Relaxed structures from a DFT study of one Xe atom in amorphous sp²-bonded BN

They can include metastable forms, forms that only their symmetry keeps from distorting, and reference structures, such as a clean host or a free molecule. Many lattices were held, and may come from another functional. Learned potentials proposed many of the starting structures, and made any amorphous part.

A cell of the film with one added Xe (66 B, 66 N and 1 Xe atoms), relaxed in r2SCAN+rVV10:
133
Lattice="11.0227 0.1181 -0.1076 0.1156 10.664 0.1568 -0.1071 0.159 11.0106" pbc="T T T"
N 5.832 4.492 0.104
B 5.733 10.042 0.125
N 8.458 4.006 0.319
B 9.555 4.971 0.315
B 2.393 0.996 0.446
N 10.793 2.918 0.383
B 9.245 2.784 0.465
N 8.212 7.698 0.538
N 8.655 1.453 0.601
N 3.331 4.39 0.554
B 7.112 4.548 0.808
B 4.64 4.986 0.827
N 2.142 2.306 0.984
B 10.252 9.399 1.037
B 7.782 9 1.062
N 6.373 9.365 1.224
B 3.54 9.576 1.22
B 0.733 2.17 1.368
N 8.883 9.79 1.378
B 2.751 3.508 1.539
N 9.698 5.818 1.514
B 8.815 7.03 1.63
N 2.509 10.533 1.576
B 8.861 0.481 1.689
N 4.798 6.061 1.724
N 4.107 8.432 1.935
N 7.157 5.321 2.014
B 5.566 8.51 2.062
N 0.343 9.456 2.05
B 6.11 6.29 2.246
B 1.177 10.617 2.194
B 3.807 7.017 2.254
N 0.468 1.257 2.441
B 10.951 5.88 2.386
Xe 5.702 1.77 2.555
B 8.473 5.577 2.728
N 0.497 7.032 2.819
B 11.047 8.556 2.9
N 2.684 3.717 3.015
N 8.617 7.084 3.034
N 6.246 7.57 2.971
N 9.291 0.549 3.079
N 0.233 4.43 3.062
B 10.359 1.518 3.251
N 2.928 6.559 3.284
B 10.062 3.896 3.53
B 1.449 3.859 3.715
N 8.825 4.57 3.72
B 1.692 7.154 3.655
B 7.507 7.654 3.713
B 3.659 3.733 4.103
N 10.241 2.592 4.21
N 10.447 8.981 4.165
B 9.537 10.106 4.264
B 3.742 6.149 4.434
N 4.448 4.895 4.501
N 1.543 7.867 4.879
B 8.684 4.858 5.146
N 7.58 7.997 5.144
N 3.55 2.708 5.158
N 1.321 3.529 5.177
B 0.178 8.175 5.3
B 0.023 2.995 5.428
N 8.768 10.226 5.502
N 3.724 7.009 5.592
B 5.306 4.652 5.655
N 9.225 6.132 5.669
B 4.769 2.289 5.768
N 5.81 3.277 5.789
B 7.663 9.332 5.755
B 2.576 7.814 5.865
B 7.151 2.862 6.012
B 2.466 3.061 6.025
N 8.152 3.9 6.062
B 8.08 7 6.057
N 7.387 1.451 6.238
B 8.643 0.717 6.26
N 4.893 0.955 6.347
B 6.265 0.509 6.361
N 10.946 7.836 6.532
N 10.471 3.182 6.636
N 5.546 5.704 6.612
B 10.238 6.533 6.65
B 4.75 6.923 6.584
N 6.659 9.764 6.692
B 9.192 3.66 7.044
N 2.351 8.424 7.188
N 9.744 0.858 7.256
B 10.653 1.971 7.416
N 7.516 6.798 7.439
N 2.651 3.064 7.492
N 4.834 8.103 7.487
B 6.61 5.661 7.636
B 1.002 8.084 7.628
B 4.332 0.727 7.689
B 6.123 8.799 7.677
B 3.649 8.899 7.75
N 10.497 5.907 7.924
B 3.906 3.085 8.343
N 3.834 10.24 8.433
N 0.657 1.902 8.48
B 1.58 3.037 8.519
N 8.985 3.884 8.462
N 4.701 1.887 8.598
B 7.913 7.619 8.593
B 9.855 10.857 8.718
N 6.579 4.685 8.751
B 9.897 4.942 8.806
B 10.48 7.05 8.834
N 7.029 8.741 8.864
B 7.613 3.688 8.993
N 0.541 7.92 9.012
B 0.994 0.764 9.257
B 5.952 1.653 9.319
N 4.075 4.211 9.256
N 9.13 7.414 9.312
B 7.418 10.052 9.397
N 0.137 10.391 9.439
N 7.168 2.378 9.49
N 8.621 10.751 9.466
N 1.577 3.846 9.722
B 5.443 4.487 9.696
B 0.151 8.993 9.877
B 3.459 10.58 9.86
N 6.336 0.312 10.011
N 2.23 0.727 10.044
B 7.866 1.224 10.244
B 2.922 4.243 10.17
N 10.398 5.155 10.218
B 0.292 3.919 10.537
B 9.182 8.026 10.576
N 10.352 8.754 10.903
N 4.216 10.131 11.016

A cell of the film with one added Xe (66 B, 66 N and 1 Xe atoms), relaxed in r2SCAN+rVV10:
133
Lattice="11.0227 0.1181 -0.1076 0.1156 10.664 0.1568 -0.1071 0.159 11.0106" pbc="T T T"
N 5.824 4.49 0.104
B 5.714 10.068 0.141
N 10.775 2.933 0.341
N 8.449 4.025 0.328
B 9.532 5.002 0.319
B 2.377 1.002 0.401
B 9.23 2.8 0.467
N 3.319 4.402 0.54
N 8.628 1.473 0.641
N 8.147 7.734 0.57
B 7.099 4.554 0.82
B 4.628 5 0.811
N 2.134 2.311 0.96
B 7.736 9.039 1.107
B 10.208 9.408 1.079
B 3.504 9.579 1.174
B 0.715 2.182 1.321
N 6.333 9.434 1.278
N 8.845 9.811 1.423
B 2.752 3.509 1.519
N 9.674 5.851 1.513
N 2.456 10.527 1.498
B 8.775 7.059 1.646
B 8.837 0.499 1.736
N 4.78 6.089 1.691
N 4.071 8.453 1.92
N 7.136 5.33 2.026
B 5.524 8.546 2.08
N 0.311 9.455 2.079
B 6.086 6.308 2.238
B 3.785 7.036 2.233
B 1.141 10.619 2.16
N 0.424 1.267 2.374
B 10.945 5.888 2.365
B 8.459 5.596 2.736
N 0.5 7.024 2.805
B 11.065 8.542 2.927
N 2.714 3.709 3.006
N 0.25 4.43 3.03
N 8.584 7.103 3.05
N 6.209 7.587 2.969
N 9.308 0.531 3.12
B 10.362 1.522 3.237
N 2.934 6.58 3.291
B 10.081 3.913 3.515
B 1.465 3.853 3.698
N 8.852 4.602 3.723
B 1.662 7.048 3.7
B 7.465 7.667 3.723
B 3.699 3.788 4.085
N 10.255 2.607 4.186
N 10.492 8.954 4.209
B 9.568 10.08 4.297
N 4.534 4.938 4.42
B 3.771 6.159 4.42
Xe 2.678 10.568 4.776
N 1.431 7.544 5.007
B 8.725 4.897 5.149
N 3.603 2.83 5.198
N 1.332 3.52 5.163
N 7.533 8.003 5.153
B 0.034 2.984 5.416
B 0.126 8.071 5.364
N 8.777 10.198 5.524
B 5.387 4.679 5.577
N 3.707 6.952 5.618
N 5.903 3.304 5.675
N 9.241 6.182 5.672
B 4.829 2.364 5.759
B 7.646 9.339 5.762
B 7.226 2.881 5.957
B 2.478 3.107 6.034
B 2.501 7.634 5.96
N 8.212 3.926 6.059
B 8.075 7.021 6.061
N 7.437 1.471 6.219
B 8.668 0.699 6.268
B 6.298 0.556 6.36
N 4.944 1.044 6.365
N 10.492 3.154 6.631
N 5.592 5.701 6.573
B 4.77 6.906 6.574
N 10.866 7.89 6.642
B 10.203 6.564 6.713
N 6.643 9.801 6.69
B 9.225 3.648 7.05
N 9.755 0.832 7.271
N 2.326 8.314 7.259
B 10.659 1.946 7.418
N 7.534 6.795 7.449
N 2.64 3.059 7.499
N 4.841 8.096 7.463
B 6.634 5.656 7.624
B 4.341 0.744 7.677
B 0.957 8.056 7.715
B 6.111 8.829 7.671
B 3.637 8.863 7.741
N 10.47 5.897 7.955
B 3.896 3.088 8.351
N 3.833 10.236 8.386
N 0.646 1.891 8.494
B 1.567 3.028 8.522
N 8.992 3.847 8.472
N 4.69 1.889 8.616
B 7.907 7.62 8.608
N 6.582 4.678 8.743
B 9.857 10.842 8.74
B 9.874 4.925 8.813
B 10.465 6.985 8.945
N 7.023 8.756 8.853
B 7.609 3.675 8.988
N 0.525 7.873 9.109
B 0.993 0.746 9.25
N 4.071 4.224 9.248
B 5.944 1.656 9.333
N 9.093 7.395 9.367
B 7.415 10.059 9.406
N 7.16 2.378 9.503
N 0.14 10.364 9.455
N 8.619 10.756 9.49
N 1.561 3.866 9.709
B 5.444 4.49 9.692
B 3.463 10.582 9.819
B 0.128 8.972 9.929
N 6.334 0.319 10.026
N 2.246 0.744 9.998
B 2.91 4.261 10.155
N 10.384 5.196 10.221
B 7.852 1.226 10.272
B 0.278 3.943 10.52
B 9.123 8.047 10.61
N 10.293 8.773 10.941
N 4.205 10.127 10.984

A cell of the film with one added Xe (66 B, 66 N and 1 Xe atoms), relaxed in r2SCAN+rVV10:
133
Lattice="11.0227 0.1181 -0.1076 0.1156 10.664 0.1568 -0.1071 0.159 11.0106" pbc="T T T"
N 5.944 4.496 0.08
B 9.631 5.152 0.066
N 8.598 4.129 0.23
B 5.723 10.137 0.211
B 2.427 0.885 0.422
B 9.287 2.866 0.437
N 10.837 2.868 0.414
N 7.982 7.891 0.486
N 8.619 1.584 0.586
N 3.485 4.174 0.673
B 7.262 4.659 0.678
N 9.703 6.408 0.795
N 2.155 2.198 0.912
B 4.757 4.886 0.887
B 10.188 9.551 0.955
B 7.719 9.147 1.085
B 3.582 9.501 1.209
B 0.788 2.164 1.35
N 6.325 9.576 1.392
N 8.853 9.913 1.394
B 8.372 6.903 1.47
B 2.842 3.265 1.613
N 2.602 10.494 1.627
B 8.845 0.619 1.657
N 7.386 5.591 1.789
N 4.879 6 1.763
N 4.13 8.364 1.921
N 0.293 9.701 1.974
B 10.575 6.283 2.051
B 5.567 8.578 2.115
B 6.189 6.373 2.188
B 3.827 6.949 2.233
B 1.3 10.624 2.242
N 0.757 1.415 2.719
N 10.106 5.077 2.673
N 0.452 7.217 2.652
B 11.034 8.738 2.797
N 8.666 7.153 2.943
N 6.291 7.617 2.94
N 9.364 0.759 3.001
B 8.576 5.653 2.96
N 2.686 3.172 3.109
B 10.385 1.721 3.21
N 2.852 6.471 3.174
B 1.637 7.208 3.5
B 9.595 4.128 3.568
B 7.579 7.71 3.648
B 1.707 2.235 3.682
N 10.246 2.902 3.997
N 8.272 4.653 3.976
N 10.479 9.139 4.077
B 3.593 3.587 4.206
B 9.586 10.264 4.185
B 3.683 6.1 4.351
N 4.345 4.808 4.503
N 1.571 8.006 4.726
N 1.339 2.127 5.145
N 7.597 8.096 5.062
B 0.202 8.298 5.203
B -0.021 2.635 5.324
N 3.634 2.576 5.25
B 8.462 4.935 5.349
N 3.763 7.076 5.428
N 8.788 10.352 5.382
B 5.283 4.621 5.628
Xe 1.347 5.126 5.744
B 2.604 7.899 5.721
B 7.724 9.409 5.676
B 4.866 2.228 5.83
N 5.838 3.266 5.81
N 9.068 6.213 5.761
B 7.991 7.153 6.049
B 2.481 2.413 6.076
B 7.165 2.846 6.101
N 8.149 3.865 6.223
B 8.665 0.723 6.268
N 7.413 1.443 6.328
B 6.345 0.44 6.441
N 4.977 0.885 6.402
N 10.927 7.926 6.428
N 10.479 3.031 6.524
N 5.558 5.736 6.524
B 4.754 6.97 6.456
B 10.15 6.653 6.623
N 6.808 9.714 6.722
B 9.261 3.578 7.058
N 2.358 8.42 7.094
N 9.765 0.793 7.26
B 10.688 1.887 7.404
N 7.33 7.101 7.444
N 4.858 8.097 7.396
N 2.69 2.793 7.521
B 6.562 5.765 7.599
B 0.984 8.135 7.554
B 6.29 8.585 7.626
B 4.389 0.649 7.725
B 3.679 8.872 7.687
N 10.449 5.99 7.87
B 3.943 2.983 8.353
N 3.838 10.179 8.425
N 0.628 1.882 8.526
N 9.092 3.847 8.464
N 4.734 1.818 8.629
B 1.657 2.897 8.558
N 6.636 4.759 8.689
B 9.993 4.951 8.737
B 7.928 7.711 8.722
B 10.429 7.104 8.812
B 9.816 10.87 8.752
B 7.67 3.732 8.928
N 0.474 7.977 8.943
N 7.02 8.793 8.963
B 0.965 0.725 9.283
B 5.98 1.679 9.345
N 4.146 4.129 9.274
N 9.107 7.313 9.417
N 7.176 2.451 9.459
B 7.396 10.094 9.471
N 0.092 10.404 9.466
N 8.589 10.823 9.495
B 5.521 4.472 9.662
N 1.709 3.716 9.754
B 3.458 10.486 9.839
B 0.079 9.009 9.881
N 2.215 0.609 10.046
N 6.352 0.398 10.104
N 10.584 5.066 10.113
B 3.042 4.095 10.25
B 7.852 1.301 10.251
B 0.392 3.827 10.51
B 9.228 7.809 10.823
N 10.298 8.842 10.9
N 4.23 10.071 10.999

A cell of the film with one added Xe (66 B, 66 N and 1 Xe atoms), relaxed in r2SCAN+rVV10:
133
Lattice="11.0227 0.1181 -0.1076 0.1156 10.664 0.1568 -0.1071 0.159 11.0106" pbc="T T T"
B 9.64 5.129 0.108
N 5.964 4.489 0.152
N 8.607 4.111 0.279
B 5.711 10.128 0.278
B 2.413 0.851 0.487
B 9.29 2.843 0.479
N 10.839 2.837 0.464
N 7.97 7.873 0.521
N 8.612 1.565 0.619
B 7.28 4.649 0.737
N 3.54 4.098 0.75
N 9.697 6.392 0.825
N 2.146 2.165 0.974
B 4.786 4.844 0.982
B 10.165 9.551 0.984
B 7.707 9.127 1.127
B 3.584 9.48 1.31
B 0.781 2.147 1.417
N 8.836 9.902 1.434
B 8.371 6.886 1.504
N 6.319 9.552 1.453
B 8.838 0.606 1.699
B 2.868 3.214 1.668
N 2.6 10.473 1.715
N 7.403 5.585 1.844
N 4.896 5.95 1.884
N 4.134 8.34 2.042
N 0.285 9.695 1.993
B 10.555 6.262 2.082
B 5.573 8.559 2.203
B 6.205 6.352 2.273
B 3.835 6.901 2.339
B 1.288 10.611 2.303
N 0.459 7.188 2.635
N 10.09 5.056 2.727
N 0.739 1.433 2.809
B 11.044 8.705 2.8
N 9.365 0.741 3.041
B 8.572 5.642 3.008
N 8.692 7.146 2.973
N 6.315 7.601 3.019
N 2.699 3.165 3.141
N 2.834 6.385 3.245
B 10.36 1.725 3.295
B 1.6 7.091 3.544
B 9.551 4.11 3.615
B 1.685 2.305 3.728
B 7.619 7.694 3.7
N 8.234 4.646 4.022
N 10.165 2.885 4.095
N 10.485 9.105 4.084
B 3.603 3.514 4.25
B 9.601 10.243 4.22
B 3.598 5.989 4.456
N 4.293 4.728 4.617
N 1.478 7.789 4.794
N 7.678 8.065 5.114
N 1.334 2.391 5.185
N 3.641 2.449 5.243
B 0.133 8.191 5.202
B -0.019 2.818 5.385
B 8.424 4.875 5.403
N 8.828 10.34 5.438
N 3.62 6.905 5.572
B 5.232 4.559 5.745
B 7.765 9.38 5.727
B 2.489 7.748 5.813
B 4.848 2.143 5.885
N 5.789 3.213 5.937
N 9.06 6.123 5.855
B 2.497 2.536 6.101
B 8.012 7.109 6.105
B 7.125 2.792 6.19
B 8.668 0.754 6.279
N 8.121 3.796 6.27
N 7.379 1.388 6.364
N 10.861 7.872 6.434
B 6.329 0.376 6.48
N 4.958 0.808 6.465
B 4.68 6.902 6.539
N 10.545 3.239 6.6
N 5.519 5.694 6.608
B 10.176 6.575 6.664
N 6.807 9.66 6.736
B 9.254 3.633 7.115
N 2.287 8.419 7.118
N 9.762 0.946 7.265
B 10.724 2.016 7.408
N 4.812 8.084 7.399
N 2.72 2.933 7.523
N 7.299 7.085 7.48
B 0.895 8.173 7.545
B 6.267 8.543 7.636
B 6.537 5.751 7.661
B 3.625 8.862 7.706
B 4.368 0.608 7.786
N 10.543 5.968 7.92
B 3.962 2.995 8.387
N 0.691 1.924 8.515
N 9.078 3.897 8.514
N 3.8 10.149 8.488
B 9.669 0.307 8.587
B 1.688 2.97 8.577
N 4.707 1.795 8.67
N 6.634 4.765 8.758
B 10.033 4.953 8.803
B 10.378 7.131 8.796
B 7.891 7.691 8.762
N 0.313 8.097 8.891
B 7.664 3.741 8.988
N 6.988 8.78 8.991
B 0.957 0.769 9.31
N 4.18 4.093 9.35
B 5.955 1.67 9.39
N 9.068 7.262 9.447
N 7.153 2.452 9.502
B 7.37 10.088 9.488
N 0.03 10.502 9.502
N 8.55 10.842 9.47
B 5.535 4.454 9.736
N 1.744 3.701 9.827
B 10.996 9.21 9.764
B 3.429 10.458 9.912
N 2.18 0.575 10.112
N 6.339 0.388 10.157
N 10.611 5.037 10.178
B 7.825 1.293 10.284
B 3.084 4.041 10.328
Xe 2.862 7.102 10.258
B 0.415 3.798 10.573
B 9.212 7.79 10.848
N 10.257 8.855 10.909
N 4.216 10.069 11.085

A cell of the film (66 B and 66 N atoms), relaxed in r2SCAN+rVV10:
132
Lattice="11.0227 0.1181 -0.1076 0.1156 10.664 0.1568 -0.1071 0.159 11.0106" pbc="T T T"
N 5.955 4.513 0.106
B 9.638 5.152 0.093
B 5.708 10.115 0.211
N 8.605 4.13 0.257
B 2.418 0.887 0.431
N 10.842 2.858 0.418
B 9.292 2.862 0.451
N 7.983 7.897 0.482
N 8.621 1.578 0.598
N 3.497 4.19 0.671
B 7.271 4.669 0.703
N 9.702 6.417 0.806
N 2.155 2.204 0.92
B 4.767 4.894 0.912
B 10.179 9.563 0.983
B 7.712 9.146 1.094
B 3.57 9.486 1.239
B 0.79 2.175 1.371
N 6.311 9.559 1.396
N 8.841 9.912 1.429
B 8.373 6.913 1.472
B 2.861 3.276 1.599
N 2.601 10.501 1.649
B 8.848 0.62 1.683
N 7.391 5.606 1.81
N 4.882 5.988 1.817
N 4.113 8.348 1.971
N 0.292 9.71 2.007
B 10.559 6.286 2.068
B 5.559 8.57 2.143
B 6.192 6.377 2.227
B 3.819 6.922 2.291
B 1.302 10.634 2.264
N 0.462 7.205 2.64
N 10.084 5.081 2.702
N 0.752 1.473 2.763
B 11.061 8.722 2.817
N 8.679 7.174 2.941
N 9.386 0.752 3.023
B 8.567 5.67 2.982
N 6.296 7.623 2.979
N 2.717 3.211 3.081
N 2.843 6.413 3.227
B 10.373 1.749 3.262
B 9.547 4.136 3.591
B 1.601 7.094 3.55
B 1.7 2.352 3.674
B 7.601 7.718 3.665
N 8.233 4.682 4.004
N 10.163 2.908 4.062
N 10.519 9.124 4.109
B 3.625 3.552 4.195
B 9.62 10.257 4.212
B 3.631 6.02 4.424
N 4.328 4.76 4.565
N 1.478 7.757 4.821
N 1.347 2.437 5.131
N 7.666 8.08 5.082
N 3.656 2.491 5.194
B 0.153 8.205 5.242
B -0.011 2.84 5.346
B 8.45 4.912 5.383
N 8.821 10.352 5.412
N 3.661 6.929 5.546
B 5.268 4.585 5.692
B 7.757 9.397 5.697
B 4.862 2.176 5.838
N 9.102 6.16 5.825
B 2.512 7.736 5.819
N 5.814 3.236 5.883
B 2.509 2.573 6.051
B 8.039 7.133 6.071
B 7.146 2.82 6.154
N 8.141 3.831 6.247
B 8.673 0.763 6.258
N 7.393 1.414 6.34
N 4.967 0.844 6.427
B 6.335 0.404 6.452
B 4.717 6.912 6.517
N 10.885 7.91 6.492
N 10.552 3.234 6.567
N 5.562 5.711 6.562
B 10.197 6.598 6.675
N 6.805 9.683 6.71
B 9.27 3.639 7.09
N 2.331 8.395 7.131
N 9.772 0.94 7.237
B 10.729 2.011 7.372
N 4.846 8.077 7.405
N 2.72 2.953 7.478
N 7.341 7.096 7.451
B 6.575 5.764 7.622
B 0.96 8.134 7.596
B 6.296 8.557 7.621
B 4.372 0.64 7.746
B 3.662 8.857 7.698
N 10.566 5.955 7.906
B 3.964 3.034 8.344
N 3.818 10.168 8.442
N 0.698 1.917 8.475
B 1.683 2.98 8.528
N 9.092 3.889 8.494
B 9.701 0.285 8.558
N 4.71 1.832 8.636
N 6.651 4.776 8.723
B 7.949 7.709 8.725
B 10.039 4.95 8.779
B 10.467 7.089 8.839
B 7.674 3.746 8.961
N 0.474 8 8.985
N 7.039 8.793 8.956
B 0.979 0.755 9.25
N 4.17 4.159 9.286
B 5.963 1.684 9.354
N 9.127 7.298 9.418
N 0.08 10.448 9.421
N 7.164 2.46 9.476
B 7.401 10.103 9.458
N 8.584 10.855 9.46
B 5.535 4.492 9.687
N 1.728 3.74 9.762
B 0.056 9.056 9.879
B 3.436 10.464 9.859
N 6.34 0.388 10.102
N 2.2 0.601 10.06
N 10.605 5.069 10.159
B 7.847 1.307 10.254
B 3.06 4.12 10.252
B 0.414 3.826 10.532
B 9.235 7.82 10.825
N 10.283 8.883 10.904
N 4.211 10.04 11.016

A cell of the film with one added Xe (66 B, 66 N and 1 Xe atoms), relaxed in r2SCAN+rVV10:
133
Lattice="10.7095 0.0371 0.2202 0.0365 11.1966 -0.1122 0.2202 -0.1127 10.8775" pbc="T T T"
N 2.165 4.291 0.027
N 4.499 5.3 0.059
N 5.895 3.218 0.176
N 3.958 1.595 0.28
N 2.653 7.027 0.343
N 6.733 0.865 0.451
B 6.992 2.318 0.504
B 9.316 7.527 0.457
B 9.76 3.084 0.56
B 5.709 4.607 0.601
B 3.476 8.174 0.577
N 10.298 1.644 0.838
N 8.219 2.971 0.816
B 3.523 5.982 0.92
N 5.89 9.751 0.886
B 9.796 9.85 0.882
N 8.559 6.451 1.171
N 10.119 8.453 1.232
B 2.256 3.549 1.252
B 6.603 11.006 1.304
B 0.676 1.561 1.497
B 3.781 1.92 1.673
N 6.508 5.071 1.74
B 7.191 6.383 1.738
B 5.622 8.566 1.732
N 9.773 4.204 1.826
N 4.229 8.148 1.823
N 3.576 3.372 1.886
B 9.618 5.711 1.852
N 1.168 2.895 1.976
B 8.401 3.564 2.05
N 9.627 10.618 2.11
N 1.158 0.382 2.213
N 3.605 5.773 2.368
N 6.576 7.572 2.383
B 0.134 3.731 2.487
B 10.705 7.941 2.523
N 7.229 11.13 2.633
B 4.082 4.417 2.686
N 10.571 6.472 2.665
N 3.603 1.012 2.771
B 3.727 7.132 2.819
B 8.426 10.363 2.862
B 10.684 11.055 2.914
B 2.377 0.299 3.02
B 6.457 4.179 2.963
N 7.669 3.466 3.311
N 0.894 8.536 3.315
N 5.203 4.029 3.592
B 0.346 5.762 3.647
B 6.01 7.66 3.744
B 1.057 9.894 3.926
B 6.756 0.563 3.958
B 4.337 1.253 4.033
N 10.791 4.373 3.986
B 1.723 7.572 4.083
N 3.154 7.602 4.102
N 8.521 9.53 4.052
N 2.333 10.63 4.061
N 6.099 9.041 4.215
N 5.376 0.291 4.395
N 10.614 10.816 4.398
B 8.092 2.7 4.523
N 5.312 6.735 4.613
B 5.186 10.065 4.634
N 1.109 6.412 4.688
B 7.428 8.969 4.776
N 7.728 1.35 4.851
B 4.678 3.58 4.884
B 9.374 10.276 4.921
N 3.964 2.337 4.963
B 4.057 7.308 5.128
B 10.283 4.101 5.274
B 3.057 10.767 5.311
B 5.751 5.651 5.427
N 4.102 9.802 5.508
N 8.894 3.494 5.558
N 7.178 5.724 5.774
N 4.767 4.581 5.945
B 1.427 5.577 5.875
N 0.399 4.606 6.08
N 7.684 8.346 6.107
B 8.169 0.791 6.23
B 3.287 1.967 6.194
B 7.89 4.558 6.25
N 8.699 10.603 6.22
N 2.949 0.564 6.474
B 7.568 6.974 6.582
N 3.896 7.623 6.558
B 3.526 4.434 6.745
B 3.923 9.051 6.709
N 2.544 5.577 6.889
Xe 0.652 8.95 6.869
B 8.242 9.398 6.976
N 3.171 3.022 7.187
B 8.936 2.971 7.178
N 8.266 1.666 7.342
B 3.06 6.872 7.431
N 8.073 4.199 7.583
B 10.668 4.374 7.628
B 3.31 0.022 7.799
N 10.304 3.031 7.833
N 8.057 6.718 7.927
N 3.531 9.747 7.918
B 8.649 5.406 8.094
N 10.057 5.436 8.403
N 8.557 9.079 8.391
B 3.48 2.466 8.488
B 8.541 1.074 8.619
N 3.467 1.023 8.817
N 2.826 7.458 8.77
B 8.686 7.711 8.768
N 7.702 -0.02 9.053
B 3.446 8.798 9.053
B 10.289 2.699 9.207
B 8.732 10.151 9.349
N 4.208 3.305 9.413
B 10.497 6.29 9.414
N 9.587 1.457 9.511
N 5.362 10.868 9.695
N 1.063 5.88 9.809
B 2.239 6.759 9.922
N 9.582 7.341 9.874
B 6.661 0.189 10.007
B 4.225 0.618 9.984
B 1.103 4.498 10.225
N 10.733 3.551 10.279
B 3.756 4.349 10.266
N 3.961 9.024 10.415
B 4.871 2.619 10.523
N 9.642 10.411 10.508
B 5.152 9.826 10.646
B 9.893 0.692 10.703

A cell of the film with one added Xe (66 B, 66 N and 1 Xe atoms), relaxed in r2SCAN+rVV10:
133
Lattice="10.7095 0.0371 0.2202 0.0365 11.1966 -0.1122 0.2202 -0.1127 10.8775" pbc="T T T"
N 2.161 4.174 0.071
N 5.984 3.149 0.254
N 4.515 5.125 0.298
N 2.737 6.942 0.311
N 6.78 0.78 0.377
N 3.986 1.629 0.365
B 9.726 2.696 0.352
B 9.387 7.594 0.38
B 7.108 2.217 0.521
B 3.356 8.198 0.604
N 10.386 1.407 0.656
B 5.797 4.506 0.695
N 8.334 2.872 0.83
B 9.86 9.835 0.823
N 5.743 9.757 0.919
B 3.55 5.947 1.02
N 8.479 6.793 1.207
N 10.291 8.491 1.156
B 2.086 3.548 1.349
B 6.551 10.97 1.267
B 0.621 1.556 1.447
N 6.805 4.968 1.74
B 3.73 1.962 1.755
N 0.815 2.992 1.848
B 7.175 6.48 1.757
B 5.46 8.59 1.782
B 8.184 3.913 1.855
N 4.059 8.213 1.881
N 9.46 4.634 1.968
B 9.493 6.024 2.001
N 9.66 10.634 2.041
N 3.35 3.361 2.084
N 1.187 0.465 2.239
N 6.342 7.499 2.422
N 3.536 5.812 2.465
B 10.767 8.074 2.539
B 10.57 3.979 2.622
N 7.209 11.12 2.573
N 3.642 1.021 2.832
B 3.962 4.426 2.786
N 10.514 6.684 2.789
B 8.438 10.392 2.768
B 3.622 7.182 2.878
B 10.706 11.08 2.872
B 6.45 4.139 3.047
B 2.387 0.374 3.081
N 7.617 3.393 3.279
N 0.958 8.63 3.358
N 5.156 4.085 3.612
N 0.099 4.48 3.708
B 0.288 5.911 3.728
B 5.916 7.66 3.829
B 6.777 0.538 3.92
N 8.526 9.544 3.941
B 1.093 9.974 3.95
B 4.372 1.27 4.093
N 2.343 10.72 4.133
B 1.706 7.65 4.19
N 3.14 7.631 4.194
N 6.073 9.06 4.226
N 10.619 10.851 4.343
N 5.414 0.306 4.436
B 8.133 2.644 4.426
B 7.447 8.976 4.683
B 5.193 10.097 4.707
N 7.787 1.293 4.782
N 1.047 6.522 4.823
N 5.297 6.785 4.801
B 9.394 10.274 4.816
B 4.694 3.611 4.938
N 3.997 2.356 5.031
B 10.377 4.061 5.194
B 4.016 7.336 5.243
B 3.057 10.848 5.383
N 8.982 3.424 5.464
B 5.791 5.666 5.508
N 4.105 9.888 5.606
N 7.26 5.681 5.688
B 1.449 5.575 5.899
N 0.546 4.459 6.012
N 4.814 4.591 6.018
N 7.804 8.321 5.968
B 8.212 0.75 6.149
B 7.997 4.512 6.141
N 8.782 10.583 6.124
B 3.296 2.013 6.261
B 7.806 6.936 6.39
N 2.889 0.64 6.546
N 3.748 7.711 6.635
B 3.559 4.47 6.809
B 3.777 9.132 6.777
B 8.417 9.345 6.833
N 2.547 5.597 6.927
B 8.997 2.894 7.101
N 8.248 1.616 7.283
N 3.201 3.067 7.262
N 8.208 4.178 7.482
B 2.93 6.934 7.49
B 10.827 4.216 7.564
N 8.51 6.692 7.619
N 10.367 2.899 7.77
B 3.164 0.09 7.88
B 8.902 5.349 7.917
N 3.287 9.815 7.968
N 8.837 9.039 8.209
N 10.268 5.291 8.361
B 8.477 0.984 8.542
B 3.502 2.499 8.559
B 9.022 7.671 8.563
N 2.616 7.524 8.811
N 7.703 11.028 8.85
N 3.392 1.072 8.91
B 10.29 2.604 9.147
B 3.197 8.879 9.11
B 8.775 10.051 9.224
Xe 6.001 7.078 9.251
B 10.604 6.159 9.396
N 9.525 1.376 9.452
N 4.291 3.31 9.47
N 5.297 10.858 9.701
N 9.707 7.25 9.791
N 1.107 5.747 9.868
B 6.648 0.095 9.955
B 4.189 0.647 10.048
B 2.215 6.687 9.955
N 10.716 3.422 10.275
B 1.103 4.367 10.264
B 3.768 4.241 10.407
N 9.629 10.287 10.42
N 3.734 9.123 10.48
B 9.916 0.511 10.558
B 4.947 2.597 10.585
B 4.993 9.857 10.684
